Relaxed structures from a DFT study of a Ge dangling bond (backed by three Ge) near the interface of GeO2 on Ge(001)

They can include metastable forms and reference structures, such as a clean host or a free molecule. Learned potentials proposed many of the starting structures, and made any amorphous part.

A reaction's end (Ge124H8O63), relaxed in r2SCAN:
195
Lattice="11.3532 0 0 0 11.3532 0 0.4811 -0.3806 28.5721" pbc="T T T"
O 5.001 4.823 0.108
H 4.344 9.28 0.056
O 5.782 0.567 0.584
O 3.155 2.821 0.821
O 8.572 8.223 0.785
H 11.141 5.421 1.018
Ge 7.207 1.364 1.311
Ge 2.026 7.431 1.28
Ge 9.756 9.467 1.309
Ge 1.965 1.643 1.443
Ge 4.275 4.022 1.512
Ge 10.177 4.352 1.528
Ge 3.858 9.163 1.482
Ge 7.447 7.106 1.657
Ge 8.597 11.183 2.646
Ge 2.937 5.629 2.743
Ge 0.189 8.39 2.653
Ge 3.049 11.172 2.704
Ge 0.174 2.743 2.755
Ge 5.911 2.783 2.829
Ge 5.729 8.349 2.854
Ge 8.738 5.589 3.023
Ge 10.064 1.256 4.086
Ge 1.517 9.873 4.146
Ge 4.485 1.25 4.156
Ge 1.546 4.192 4.191
Ge 7.181 9.853 4.167
Ge 7.254 4.163 4.315
Ge 4.39 6.902 4.273
Ge 10.212 7.04 4.264
Ge 3.016 2.719 5.53
Ge 8.702 2.682 5.599
Ge 2.955 8.415 5.577
Ge 8.672 8.451 5.566
Ge 0.106 11.249 5.587
Ge 5.806 5.54 5.709
Ge 0.196 5.577 5.683
Ge 5.849 11.248 5.657
Ge 1.563 1.327 6.965
Ge 10.096 4.131 7.028
Ge 7.265 7.021 7.008
Ge 4.395 9.815 7.014
Ge 10.061 9.84 7.042
Ge 7.28 1.301 7.056
Ge 4.389 4.095 7.064
Ge 1.601 6.998 7.072
Ge 2.97 -0.098 8.392
Ge 0.175 2.726 8.438
Ge 8.662 5.574 8.406
Ge 5.835 8.412 8.44
Ge 11.491 8.403 8.444
Ge 8.673 -0.106 8.492
Ge 5.84 2.703 8.458
Ge 3.003 5.557 8.481
Ge 4.383 1.293 9.844
Ge 7.256 4.166 9.832
Ge 1.581 9.828 9.826
Ge 10.121 1.314 9.882
Ge 1.569 4.135 9.892
Ge 4.444 6.981 9.878
Ge 10.065 6.973 9.856
Ge 7.232 9.827 9.893
Ge 8.694 2.782 11.243
Ge 0.193 -0.133 11.272
Ge 5.766 -0.117 11.28
Ge 3.006 2.712 11.302
Ge 5.843 5.537 11.286
Ge 11.483 5.562 11.278
Ge 3.01 8.431 11.254
Ge 8.656 8.389 11.292
Ge 7.189 1.393 12.575
Ge 1.576 7.005 12.632
Ge 1.618 1.248 12.72
Ge 4.412 4.149 12.732
Ge 10.091 4.155 12.739
Ge 7.231 6.957 12.71
Ge 10.123 9.807 12.676
Ge 4.372 9.831 12.761
Ge 8.613 -0.044 13.879
Ge 5.84 2.726 14.148
Ge 11.551 2.673 14.078
Ge 2.951 5.598 14.078
Ge 5.769 8.348 14.119
Ge 11.579 8.386 14.124
Ge 8.675 5.603 14.157
Ge 2.99 -0.12 14.279
Ge 7.31 9.821 15.281
Ge 10.041 1.24 15.37
Ge 1.616 4.104 15.478
Ge 7.247 4.181 15.563
Ge 4.256 7.025 15.602
Ge 10.183 6.958 15.564
Ge 4.525 1.257 15.664
Ge 1.549 9.775 15.731
Ge 9.162 8.936 16.566
Ge 10.877 10.766 16.725
Ge 8.923 2.884 16.774
Ge 3.319 3.035 16.917
Ge 11.352 5.251 16.888
Ge 5.622 5.481 16.877
Ge 6.046 11.09 16.871
O 10.084 4.09 17.305
Ge 2.952 8.401 17.285
O 4.471 4.269 17.5
H 7.009 0.541 17.739
H 0.585 5.608 18.234
O 6.306 6.483 18.185
O 8.398 8.827 18.177
O 8.408 2.185 18.327
O 10.789 0.161 18.351
O 2.471 2.529 18.394
Ge 4.715 9.719 18.395
O 2.1 7.421 18.578
H 5.481 2.367 18.75
H 5.231 1.679 18.878
O 10.678 7.491 19.324
O 3.959 11.073 19.26
O 6.858 4.067 19.622
Ge 9.2 8.398 19.667
O 5.523 8.773 19.671
O 1.111 9.731 19.663
Ge 8.288 3.053 19.831
Ge 6.351 7.236 19.767
Ge 0.96 7.993 19.793
Ge 11.084 10.787 19.905
Ge 2.656 2.989 20.07
O 9.742 3.949 20.14
O 3.915 4.181 20.251
O 7.967 7.457 20.449
O 9.725 9.842 20.518
O 1.215 3.818 20.574
Ge 5.551 4.448 20.749
Ge 3.987 0.22 20.923
O 11.532 0.719 20.963
O 5.635 6.177 20.983
O 2.913 1.58 21.064
O 8.04 1.928 21.144
Ge 11.008 3.888 21.337
O 5.62 0.648 21.385
O 1.239 7.578 21.469
O 3.486 10.234 21.911
Ge 6.582 1.906 22.113
O 10.868 5.421 22.119
O 5.881 3.513 22.19
O 10.702 2.728 22.598
O 5.69 8.44 22.593
Ge 11.255 1.077 22.651
Ge 0.421 6.734 22.782
O 10.072 -0.034 23.234
Ge 4.417 9.514 23.195
O 3.409 2.843 23.614
O 10.449 7.574 23.614
O 1.305 0.968 23.692
O 7.005 1.526 23.746
O 7.707 6.437 23.704
Ge 6.117 7.193 23.777
O 1.705 6.259 23.878
H 3.926 3.551 24.017
O 4.675 6.154 23.958
O 3.222 8.636 24.118
O 5.018 10.838 24.169
Ge 3.185 6.943 24.547
Ge 2.105 2.236 24.596
Ge 9.242 6.737 24.607
O 7.925 10.352 24.617
Ge 6.566 0.103 24.651
Ge 9.527 -0.284 24.886
O 0.988 3.545 24.877
O 10.043 5.256 25.101
O 6.028 8.242 25.192
O 10.473 9.779 25.561
H 9.509 0.978 25.722
O 2.802 1.527 26.033
Ge 11.236 4.313 25.974
O 8.739 7.632 26.039
O 6.429 0.679 26.299
O 3.087 6.7 26.279
Ge 7.097 8.016 26.541
O 1.7 10.191 26.469
O 10.376 3.008 26.783
O 0.455 7.728 26.899
Ge 11.527 9.447 26.885
Ge 2.655 0.151 27.081
O 0.855 5.104 27.207
O 6.39 6.609 27.29
Ge 1.734 6.627 27.421
O 6.916 9.459 27.515
O 4.197 10.767 27.463
O 8.114 4.349 27.648
Ge 5.937 10.937 27.557
Ge 9.353 3.223 28.205
Ge 6.946 5.406 28.441
O 10.811 9.914 28.417
O 1.774 0.64 28.511
O 8.602 1.649 28.513

A reaction's end (Ge124H8O63), relaxed in r2SCAN:
195
Lattice="11.3532 0 0 0 11.3532 0 0.4811 -0.3806 28.5721" pbc="T T T"
O 5.005 4.835 0.105
H 4.356 9.27 0.057
O 5.792 0.571 0.585
O 3.163 2.827 0.818
O 8.574 8.229 0.786
H 11.145 5.426 1.017
Ge 7.215 1.37 1.311
Ge 2.029 7.434 1.284
Ge 9.758 9.474 1.308
Ge 1.968 1.652 1.436
Ge 4.281 4.03 1.508
Ge 10.182 4.357 1.528
Ge 3.864 9.165 1.482
Ge 7.449 7.111 1.656
Ge 8.604 11.189 2.648
Ge 2.944 5.633 2.745
Ge 0.194 8.397 2.652
Ge 3.053 11.178 2.697
Ge 0.181 2.749 2.756
Ge 5.917 2.79 2.827
Ge 5.734 8.354 2.857
Ge 8.742 5.595 3.022
Ge 10.072 1.261 4.087
Ge 1.524 9.878 4.144
Ge 4.49 1.255 4.152
Ge 1.553 4.197 4.192
Ge 7.188 9.859 4.17
Ge 7.261 4.168 4.315
Ge 4.396 6.905 4.275
Ge 10.217 7.045 4.263
Ge 3.023 2.723 5.53
Ge 8.71 2.687 5.6
Ge 2.962 8.421 5.577
Ge 8.679 8.457 5.567
Ge 0.115 11.253 5.588
Ge 5.814 5.543 5.711
Ge 0.203 5.583 5.683
Ge 5.854 11.255 5.656
Ge 1.572 1.331 6.965
Ge 10.105 4.136 7.029
Ge 7.274 7.025 7.009
Ge 4.402 9.82 7.014
Ge 10.07 9.844 7.043
Ge 7.288 1.307 7.057
Ge 4.398 4.099 7.065
Ge 1.609 7.003 7.073
Ge 2.979 -0.094 8.394
Ge 0.184 2.73 8.437
Ge 8.672 5.579 8.408
Ge 0.147 8.409 8.447
Ge 5.843 8.416 8.439
Ge 8.681 -0.102 8.493
Ge 5.85 2.71 8.463
Ge 3.012 5.562 8.482
Ge 4.395 1.295 9.846
Ge 7.266 4.175 9.838
Ge 1.591 9.833 9.83
Ge 10.13 1.318 9.881
Ge 1.58 4.137 9.892
Ge 4.453 6.986 9.879
Ge 10.075 6.976 9.859
Ge 7.242 9.828 9.894
Ge 8.706 2.787 11.244
Ge 0.2 -0.129 11.274
Ge 5.777 -0.118 11.282
Ge 3.02 2.715 11.302
Ge 5.854 5.549 11.293
Ge 11.495 5.563 11.278
Ge 3.022 8.436 11.257
Ge 8.665 8.391 11.296
Ge 7.205 1.392 12.572
Ge 1.59 7.006 12.631
Ge 1.629 1.252 12.717
Ge 4.427 4.151 12.733
Ge 10.104 4.157 12.741
Ge 7.239 6.969 12.725
Ge 10.132 9.808 12.68
Ge 4.386 9.832 12.768
Ge 8.628 -0.038 13.883
Ge 5.856 2.721 14.143
Ge 11.571 2.68 14.079
Ge 2.968 5.601 14.077
Ge 5.787 8.366 14.146
Ge 11.588 8.382 14.123
Ge 8.682 5.599 14.159
Ge 2.996 -0.12 14.275
Ge 7.319 9.858 15.313
Ge 10.068 1.24 15.368
Ge 1.633 4.114 15.481
Ge 7.266 4.161 15.567
Ge 4.278 7.013 15.612
Ge 10.187 6.958 15.562
Ge 4.527 1.264 15.654
Ge 1.565 9.764 15.727
Ge 9.173 8.939 16.569
Ge 10.897 10.757 16.717
Ge 8.955 2.874 16.782
Ge 3.339 3.038 16.913
Ge 11.363 5.256 16.886
Ge 5.643 5.453 16.878
Ge 6.033 11.127 16.901
O 10.115 4.08 17.32
Ge 2.966 8.387 17.282
O 4.488 4.259 17.533
H 6.921 0.62 17.809
H 0.607 5.623 18.224
O 6.39 6.447 18.159
O 8.422 8.822 18.186
O 10.811 0.144 18.344
O 8.468 2.148 18.331
O 2.514 2.472 18.377
Ge 4.713 9.719 18.389
O 2.122 7.412 18.584
O 3.944 11.073 19.239
O 10.704 7.469 19.323
O 6.73 3.895 19.546
O 5.535 8.75 19.642
Ge 6.368 7.214 19.736
Ge 9.22 8.366 19.669
O 1.139 9.727 19.665
Ge 8.239 3.016 19.822
Ge 0.98 7.988 19.797
Ge 11.101 10.771 19.896
Ge 2.589 2.955 20.053
O 9.616 4.017 20.18
O 3.842 4.138 20.314
O 1.107 3.777 20.44
O 7.975 7.433 20.442
O 9.771 9.799 20.521
Ge 5.505 4.402 20.713
Ge 3.939 0.235 20.896
O 5.626 6.133 20.911
O 11.473 0.719 20.959
O 2.789 1.534 21.043
O 8.034 1.909 21.156
O 5.545 0.789 21.281
Ge 10.951 3.9 21.298
O 1.257 7.584 21.477
H 7.209 10.212 21.747
O 3.505 10.224 21.883
H 7.897 10.435 21.916
Ge 6.564 1.927 22.111
O 10.885 5.43 22.091
O 5.908 3.555 22.194
Ge 11.212 1.087 22.644
O 10.694 2.749 22.579
O 5.661 8.38 22.575
Ge 0.427 6.734 22.779
O 10.012 0.002 23.247
Ge 4.416 9.489 23.171
O 3.385 2.803 23.576
O 10.449 7.569 23.606
O 1.253 0.955 23.695
O 6.981 1.517 23.737
O 7.707 6.423 23.712
Ge 6.112 7.169 23.787
O 1.701 6.253 23.885
H 3.9 3.524 23.959
O 4.669 6.135 23.982
O 3.217 8.629 24.106
O 5.036 10.82 24.121
Ge 2.088 2.213 24.58
Ge 9.246 6.735 24.605
Ge 3.18 6.939 24.553
Ge 6.562 0.096 24.651
O 7.931 10.359 24.692
Ge 9.534 -0.269 24.917
O 0.997 3.541 24.878
O 10.053 5.257 25.1
O 6.035 8.247 25.179
O 10.512 9.791 25.54
H 9.54 0.985 25.765
O 2.803 1.494 26.003
Ge 11.244 4.312 25.972
O 8.748 7.647 26.03
O 6.387 0.688 26.29
O 3.081 6.718 26.286
Ge 7.104 8.028 26.532
O 1.721 10.154 26.503
O 10.38 3.01 26.782
O 11.79 7.717 26.917
Ge 11.529 9.438 26.889
Ge 2.654 0.144 27.084
O 0.866 5.098 27.206
O 6.403 6.614 27.276
Ge 1.731 6.627 27.428
O 6.912 9.465 27.512
O 4.193 10.772 27.493
O 8.12 4.355 27.648
Ge 5.934 10.943 27.561
Ge 9.359 3.228 28.205
Ge 6.951 5.416 28.435
O 10.796 9.921 28.409
O 1.768 0.666 28.5
O 8.605 1.654 28.509

A reaction's end (Ge124H8O63), relaxed in r2SCAN:
195
Lattice="11.3532 0 0 0 11.3532 0 0.4811 -0.3806 28.5721" pbc="T T T"
O 5.002 4.825 0.109
H 4.346 9.281 0.058
O 5.783 0.569 0.585
O 3.156 2.822 0.822
O 8.573 8.224 0.786
H 11.143 5.422 1.02
Ge 7.207 1.365 1.312
Ge 2.027 7.432 1.282
Ge 9.757 9.468 1.31
Ge 1.966 1.645 1.444
Ge 4.276 4.023 1.513
Ge 10.178 4.353 1.529
Ge 3.859 9.165 1.484
Ge 7.449 7.107 1.659
Ge 8.598 11.184 2.647
Ge 2.938 5.63 2.745
Ge 0.19 8.391 2.654
Ge 3.05 11.173 2.706
Ge 0.175 2.744 2.756
Ge 5.912 2.784 2.83
Ge 5.73 8.35 2.856
Ge 8.739 5.59 3.025
Ge 10.065 1.257 4.087
Ge 1.518 9.874 4.147
Ge 4.486 1.25 4.158
Ge 1.547 4.193 4.192
Ge 7.182 9.854 4.169
Ge 7.255 4.164 4.316
Ge 4.391 6.902 4.274
Ge 10.213 7.041 4.265
Ge 3.016 2.72 5.531
Ge 8.703 2.683 5.6
Ge 2.956 8.416 5.579
Ge 8.673 8.452 5.567
Ge 0.107 11.249 5.588
Ge 5.807 5.54 5.711
Ge 0.197 5.577 5.685
Ge 5.85 11.249 5.658
Ge 1.564 1.328 6.966
Ge 10.097 4.132 7.03
Ge 7.266 7.022 7.009
Ge 4.396 9.816 7.016
Ge 10.062 9.841 7.043
Ge 7.281 1.302 7.057
Ge 4.39 4.096 7.065
Ge 1.602 6.999 7.074
Ge 2.971 -0.098 8.394
Ge 0.175 2.726 8.439
Ge 8.663 5.575 8.408
Ge 5.835 8.413 8.441
Ge 11.492 8.404 8.446
Ge 8.674 -0.105 8.494
Ge 5.84 2.703 8.46
Ge 3.004 5.558 8.483
Ge 4.384 1.293 9.846
Ge 7.257 4.167 9.833
Ge 1.582 9.829 9.828
Ge 10.122 1.315 9.883
Ge 1.57 4.135 9.893
Ge 4.445 6.981 9.88
Ge 10.066 6.974 9.857
Ge 7.233 9.828 9.895
Ge 8.694 2.783 11.245
Ge 0.194 -0.132 11.274
Ge 5.767 -0.117 11.282
Ge 3.007 2.712 11.303
Ge 5.844 5.538 11.288
Ge 11.483 5.562 11.279
Ge 3.01 8.432 11.255
Ge 8.656 8.389 11.294
Ge 7.19 1.394 12.577
Ge 1.577 7.006 12.633
Ge 1.619 1.249 12.721
Ge 4.412 4.149 12.734
Ge 10.092 4.155 12.741
Ge 7.232 6.957 12.711
Ge 10.124 9.807 12.678
Ge 4.373 9.831 12.763
Ge 8.614 -0.044 13.88
Ge 5.84 2.726 14.15
Ge 11.552 2.674 14.08
Ge 2.952 5.598 14.078
Ge 5.77 8.348 14.121
Ge 11.579 8.386 14.126
Ge 8.676 5.603 14.159
Ge 2.991 -0.119 14.28
Ge 7.311 9.821 15.283
Ge 10.042 1.24 15.372
Ge 1.617 4.106 15.48
Ge 7.248 4.18 15.565
Ge 4.257 7.024 15.604
Ge 10.184 6.957 15.566
Ge 4.526 1.257 15.665
Ge 1.551 9.775 15.732
Ge 9.163 8.936 16.568
Ge 10.878 10.765 16.727
Ge 8.924 2.883 16.776
Ge 3.319 3.035 16.918
Ge 11.353 5.251 16.89
Ge 5.622 5.48 16.878
Ge 6.047 11.09 16.873
O 10.087 4.088 17.306
Ge 2.953 8.4 17.286
O 4.472 4.268 17.502
H 7.007 0.543 17.741
H 0.586 5.607 18.236
O 6.306 6.485 18.185
O 8.399 8.828 18.179
O 8.409 2.184 18.328
O 10.789 0.16 18.353
O 2.471 2.528 18.394
Ge 4.716 9.719 18.396
O 2.1 7.421 18.578
H 5.482 2.366 18.755
H 5.221 1.68 18.879
O 10.679 7.491 19.326
O 3.958 11.072 19.261
O 6.856 4.066 19.621
Ge 9.2 8.397 19.669
O 5.523 8.773 19.673
O 1.111 9.731 19.664
Ge 8.287 3.052 19.832
Ge 6.352 7.236 19.768
Ge 0.96 7.993 19.794
Ge 11.084 10.787 19.906
Ge 2.655 2.988 20.07
O 9.74 3.95 20.142
O 3.913 4.181 20.252
O 7.967 7.456 20.45
O 9.726 9.842 20.52
O 1.213 3.815 20.572
Ge 5.549 4.447 20.749
Ge 3.986 0.219 20.924
O 11.532 0.718 20.965
O 5.635 6.176 20.983
O 2.913 1.579 21.065
O 8.039 1.927 21.144
Ge 11.007 3.888 21.337
O 5.619 0.647 21.386
O 1.24 7.579 21.47
O 3.485 10.233 21.912
Ge 6.581 1.905 22.113
O 10.869 5.421 22.119
O 5.88 3.512 22.189
O 10.701 2.728 22.598
O 5.691 8.44 22.594
Ge 11.255 1.077 22.653
Ge 0.422 6.733 22.782
O 10.071 -0.033 23.236
Ge 4.418 9.513 23.196
O 3.41 2.842 23.614
O 10.451 7.574 23.616
O 1.304 0.968 23.693
O 7.005 1.526 23.746
O 7.708 6.437 23.706
Ge 6.119 7.193 23.779
O 1.707 6.259 23.878
H 3.927 3.551 24.016
O 4.676 6.154 23.959
O 3.223 8.635 24.12
O 5.018 10.838 24.17
Ge 3.186 6.943 24.549
Ge 2.106 2.236 24.597
Ge 9.244 6.737 24.608
O 7.925 10.353 24.62
Ge 6.566 0.103 24.651
Ge 9.528 -0.283 24.887
O 0.989 3.546 24.879
O 10.044 5.256 25.103
O 6.03 8.242 25.193
O 10.474 9.779 25.562
H 9.511 0.979 25.723
O 2.804 1.527 26.034
Ge 11.237 4.313 25.976
O 8.741 7.633 26.04
O 6.429 0.68 26.299
O 3.087 6.699 26.28
Ge 7.098 8.017 26.543
O 1.701 10.191 26.471
O 10.377 3.008 26.785
O 0.456 7.729 26.9
Ge 11.528 9.447 26.886
Ge 2.657 0.151 27.082
O 0.856 5.104 27.209
O 6.392 6.61 27.292
Ge 1.735 6.628 27.422
O 6.918 9.461 27.515
O 4.198 10.768 27.465
O 8.116 4.35 27.649
Ge 5.938 10.938 27.558
Ge 9.354 3.224 28.207
Ge 6.947 5.407 28.443
O 10.812 9.915 28.418
O 1.775 0.642 28.512
O 8.603 1.65 28.514

A reaction's end (Ge124H8O63), relaxed in r2SCAN:
195
Lattice="11.3532 0 0 0 11.3532 0 0.4811 -0.3806 28.5721" pbc="T T T"
O 5.001 4.827 0.107
H 4.355 9.269 0.062
O 5.782 0.556 0.601
O 3.159 2.819 0.821
O 8.573 8.222 0.787
H 11.142 5.416 1.015
Ge 7.209 1.362 1.316
Ge 2.026 7.433 1.281
Ge 9.756 9.468 1.308
Ge 1.966 1.644 1.443
Ge 4.277 4.023 1.511
Ge 10.179 4.349 1.531
Ge 3.861 9.161 1.486
Ge 7.448 7.105 1.659
Ge 8.601 11.182 2.65
Ge 2.939 5.628 2.744
Ge 0.191 8.392 2.653
Ge 3.052 11.172 2.704
Ge 0.178 2.742 2.759
Ge 5.914 2.784 2.83
Ge 5.732 8.347 2.86
Ge 8.74 5.588 3.025
Ge 10.068 1.254 4.09
Ge 1.521 9.872 4.147
Ge 4.488 1.249 4.156
Ge 1.55 4.191 4.193
Ge 7.185 9.852 4.171
Ge 7.258 4.162 4.317
Ge 4.393 6.899 4.276
Ge 10.216 7.039 4.265
Ge 3.02 2.717 5.532
Ge 8.706 2.681 5.602
Ge 2.958 8.414 5.58
Ge 8.676 8.45 5.569
Ge 0.111 11.246 5.591
Ge 5.811 5.537 5.713
Ge 0.199 5.576 5.685
Ge 5.851 11.248 5.658
Ge 1.569 1.325 6.967
Ge 10.101 4.129 7.031
Ge 7.27 7.018 7.011
Ge 4.399 9.814 7.016
Ge 10.066 9.836 7.045
Ge 7.283 1.3 7.059
Ge 4.394 4.092 7.067
Ge 1.605 6.996 7.075
Ge 2.977 -0.1 8.396
Ge 0.181 2.723 8.439
Ge 8.668 5.573 8.411
Ge 0.143 8.401 8.449
Ge 5.84 8.41 8.441
Ge 8.675 -0.11 8.493
Ge 5.845 2.702 8.465
Ge 3.008 5.554 8.483
Ge 7.262 4.167 9.839
Ge 1.587 9.826 9.83
Ge 4.391 1.289 9.851
Ge 10.123 1.311 9.879
Ge 1.576 4.131 9.895
Ge 4.449 6.979 9.878
Ge 10.072 6.97 9.863
Ge 7.238 9.82 9.897
Ge 8.702 2.778 11.244
Ge 0.192 -0.136 11.27
Ge 5.773 -0.125 11.285
Ge 3.014 2.71 11.307
Ge 5.849 5.543 11.292
Ge 11.491 5.556 11.283
Ge 3.018 8.428 11.255
Ge 8.662 8.384 11.301
Ge 7.203 1.384 12.575
Ge 1.588 7 12.635
Ge 1.614 1.246 12.714
Ge 4.423 4.149 12.735
Ge 10.099 4.148 12.743
Ge 7.235 6.959 12.725
Ge 10.13 9.802 12.683
Ge 4.38 9.824 12.767
Ge 8.628 -0.043 13.891
Ge 5.852 2.717 14.139
Ge 11.561 2.671 14.086
Ge 2.966 5.6 14.084
Ge 5.782 8.357 14.144
Ge 11.585 8.375 14.126
Ge 8.676 5.587 14.16
Ge 2.977 -0.13 14.264
Ge 7.317 9.845 15.31
Ge 10.059 1.235 15.388
Ge 1.626 4.108 15.482
Ge 4.505 1.257 15.626
Ge 7.262 4.151 15.572
Ge 10.182 6.947 15.558
Ge 4.277 7.016 15.62
Ge 1.557 9.76 15.733
Ge 9.171 8.925 16.57
Ge 10.886 10.746 16.73
Ge 8.946 2.87 16.808
Ge 6.022 -0.213 16.864
Ge 3.336 3.03 16.905
Ge 11.358 5.25 16.887
Ge 5.641 5.45 16.878
O 10.113 4.074 17.333
Ge 2.973 8.402 17.291
O 4.49 4.245 17.522
H 6.907 0.692 17.713
H 0.611 5.621 18.219
O 6.403 6.426 18.164
O 8.446 8.806 18.197
O 10.765 0.107 18.369
O 8.458 2.156 18.365
O 2.529 2.454 18.376
Ge 4.727 9.743 18.393
O 2.139 7.404 18.583
O 4.011 -0.24 19.264
O 10.719 7.443 19.327
H 7.635 10.869 19.548
O 6.713 3.9 19.569
O 5.512 8.732 19.632
O 1.148 9.712 19.643
Ge 6.371 7.214 19.731
Ge 9.239 8.344 19.683
Ge 0.994 7.974 19.795
Ge 8.228 3.035 19.85
Ge 11.107 10.743 19.917
Ge 2.596 2.965 20.043
H 7.191 10.895 20.14
O 9.609 4.037 20.192
O 3.825 4.175 20.296
O 1.097 3.764 20.409
O 7.975 7.429 20.447
O 9.805 9.75 20.572
Ge 5.484 4.426 20.723
Ge 3.968 0.251 20.927
O 5.622 6.154 20.921
O 11.522 0.691 20.964
O 2.839 1.568 21.06
O 8.024 1.966 21.216
Ge 10.957 3.902 21.294
O 5.571 0.749 21.41
O 1.271 7.586 21.479
O 3.503 10.238 21.897
O 10.908 5.426 22.099
Ge 6.552 1.974 22.165
O 5.858 3.583 22.213
Ge 11.244 1.083 22.642
O 10.713 2.74 22.565
O 5.697 8.438 22.588
Ge 0.443 6.736 22.783
O 10.041 0 23.238
Ge 4.426 9.517 23.187
O 3.399 2.824 23.604
O 10.466 7.569 23.614
O 1.283 0.962 23.697
O 7.718 6.445 23.705
O 6.961 1.577 23.797
Ge 6.128 7.2 23.781
O 1.72 6.258 23.886
H 3.907 3.549 23.989
O 4.686 6.162 23.964
O 3.228 8.642 24.11
O 5.018 10.844 24.164
Ge 2.097 2.225 24.594
Ge 9.254 6.74 24.608
Ge 3.197 6.952 24.552
O 7.915 10.384 24.627
Ge 6.55 0.126 24.67
Ge 9.521 -0.261 24.894
O 0.988 3.541 24.88
O 10.047 5.255 25.102
O 6.04 8.252 25.192
O 10.473 9.794 25.552
H 9.513 0.992 25.743
O 2.804 1.514 26.026
Ge 11.24 4.314 25.977
O 8.75 7.642 26.038
O 6.408 0.684 26.323
O 3.092 6.719 26.285
Ge 7.106 8.019 26.543
O 1.698 10.183 26.476
O 10.38 3.01 26.79
O 11.801 7.728 26.893
Ge 11.519 9.447 26.879
Ge 2.652 0.146 27.084
O 0.865 5.107 27.204
O 6.401 6.607 27.283
Ge 1.734 6.636 27.419
O 6.92 9.459 27.521
O 4.189 10.759 27.481
Ge 5.93 10.929 27.574
O 8.117 4.347 27.652
Ge 9.354 3.22 28.21
Ge 6.948 5.407 28.441
O 10.802 9.913 28.412
O 1.77 0.647 28.51
O 8.599 1.646 28.513
